Relaxed structures: P42/nmc ZrO2(001) on R-3 MgPdF6(01-12)

2 cells of ZrO2(001) on 1 of MgPdF6(01-12), with [1-10] along [2-1-10]; the film is strained by +4.4% and −4.5% in the plane and +0.6% along its normal. The learned potential PET-MAD placed the film on the substrate, for up to three pairs of terminations. DFT then relaxed up to 6 Å on each side of the interface, with the rest of the substrate held and the rest of the film rigid, and the same atoms of each slab alone.

The interface (36 F, 6 Mg, 28 O, 6 Pd and 14 Zr atoms), relaxed in r2SCAN+rVV10:
90
Lattice="4.859 0 0 0 5.3086 0 0 0 53.76" pbc="T T F"
F 4.172 2.333 7.026
F 0.878 0.51 8.209
F 1.552 3.158 8.211
Pd 0.008 2.142 8.742
Mg 2.35 4.762 8.96
F 3.323 1.123 9.251
F 4.024 3.791 9.259
F 0.721 1.931 10.561
F 1.63 4.591 10.729
F 3.959 0.047 11.864
F 3.241 2.742 11.888
Mg 0.004 1.725 12.406
Pd 2.421 4.377 12.459
F 1.609 0.714 12.984
F 0.874 3.404 12.998
F 3.165 4.155 14.205
F 4.123 1.514 14.269
F 1.556 2.265 15.475
F 0.82 4.954 15.489
Pd 0 1.292 16.023
Mg 2.429 3.946 16.023
F 3.303 0.319 16.571
F 4.039 2.938 16.557
F 0.736 1.07 17.777
F 1.694 3.737 17.841
F 3.986 4.488 19.047
F 3.25 1.869 19.062
Mg 0 0.861 19.595
Pd 2.429 3.515 19.595
F 0.874 2.543 20.143
F 1.609 5.162 20.129
F 3.165 3.293 21.35
F 4.123 0.653 21.414
F 1.556 1.403 22.62
F 0.82 4.093 22.634
Pd 0.003 0.431 23.172
Mg 2.432 3.087 23.156
F 4.052 2.085 23.684
F 3.296 4.78 23.7
F 0.726 0.21 24.932
F 1.667 2.835 24.976
F 4.046 3.705 26.046
F 3.354 1.088 26.103
Pd 2.542 2.709 26.661
Mg 4.847 0.021 26.864
F 1.767 4.4 27.194
F 1.063 1.638 27.315
F 3.528 2.728 28.342
O 4.112 0.17 28.745
O 1.141 3.21 29.412
Zr 2.815 4.3 29.814
Zr 0.129 1.659 30.015
O 1.632 0.415 30.541
O 3.494 2.76 31.023
O 3.901 0.017 31.495
O 0.94 2.403 31.914
Zr 2.433 1.152 32.472
Zr 4.642 3.801 32.764
O 1.194 5.189 33.46
O 3.303 2.559 33.704
O 3.564 5.25 34.24
O 0.832 2.829 34.41
Zr 4.524 1.481 35.303
Zr 2.094 4.135 35.303
O 0.884 0.157 36.322
O 3.314 2.811 36.322
O 3.314 0.157 36.899
O 0.884 2.811 36.899
Zr 2.094 1.481 37.919
Zr 4.523 4.135 37.919
O 0.883 0.151 38.938
O 3.312 2.805 38.938
O 3.312 0.151 39.514
O 0.882 2.806 39.514
Zr 4.524 1.481 40.533
Zr 2.094 4.135 40.533
O 0.889 0.163 41.527
O 3.319 2.817 41.527
O 3.317 0.157 42.181
O 0.888 2.811 42.181
Zr 2.087 1.473 43.172
Zr 4.517 4.127 43.172
O 0.89 0.132 44.132
O 3.319 2.786 44.132
O 3.321 0.126 44.901
O 0.891 2.78 44.901
Zr 4.532 1.456 45.829
Zr 2.102 4.11 45.829
O 0.89 0.132 46.771
O 3.32 2.787 46.771

The strained slab of P42/nmc ZrO2(001) alone (28 O and 14 Zr atoms), relaxed in r2SCAN+rVV10:
42
Lattice="4.859 0 0 0 5.3086 0 0 0 32" pbc="T T F"
O 3.674 0.809 7.127
O 1.244 3.463 7.127
Zr 0.091 2.146 8.041
Zr 2.521 4.8 8.041
O 1.143 0.648 8.941
O 3.572 3.302 8.941
O 3.472 0.403 9.847
O 1.042 3.058 9.847
Zr 2.052 1.532 10.791
Zr 4.481 4.186 10.791
O 0.89 0.186 11.763
O 3.319 2.84 11.763
O 3.311 0.163 12.423
O 0.882 2.818 12.423
Zr 4.498 1.515 13.417
Zr 2.069 4.17 13.417
O 0.859 0.192 14.437
O 3.288 2.846 14.437
O 3.288 0.191 15.013
O 0.859 2.846 15.013
Zr 2.068 1.516 16.033
Zr 4.498 4.17 16.033
O 0.858 0.185 17.052
O 3.287 2.84 17.052
O 3.287 0.186 17.628
O 0.857 2.84 17.628
Zr 4.498 1.515 18.648
Zr 2.069 4.17 18.648
O 0.864 0.197 19.641
O 3.293 2.852 19.641
O 3.292 0.192 20.295
O 0.863 2.846 20.295
Zr 2.062 1.507 21.286
Zr 4.491 4.162 21.286
O 0.864 0.166 22.246
O 3.294 2.821 22.246
O 3.296 0.16 23.015
O 0.866 2.814 23.015
Zr 4.507 1.491 23.943
Zr 2.077 4.145 23.943
O 0.865 0.167 24.885
O 3.294 2.821 24.885
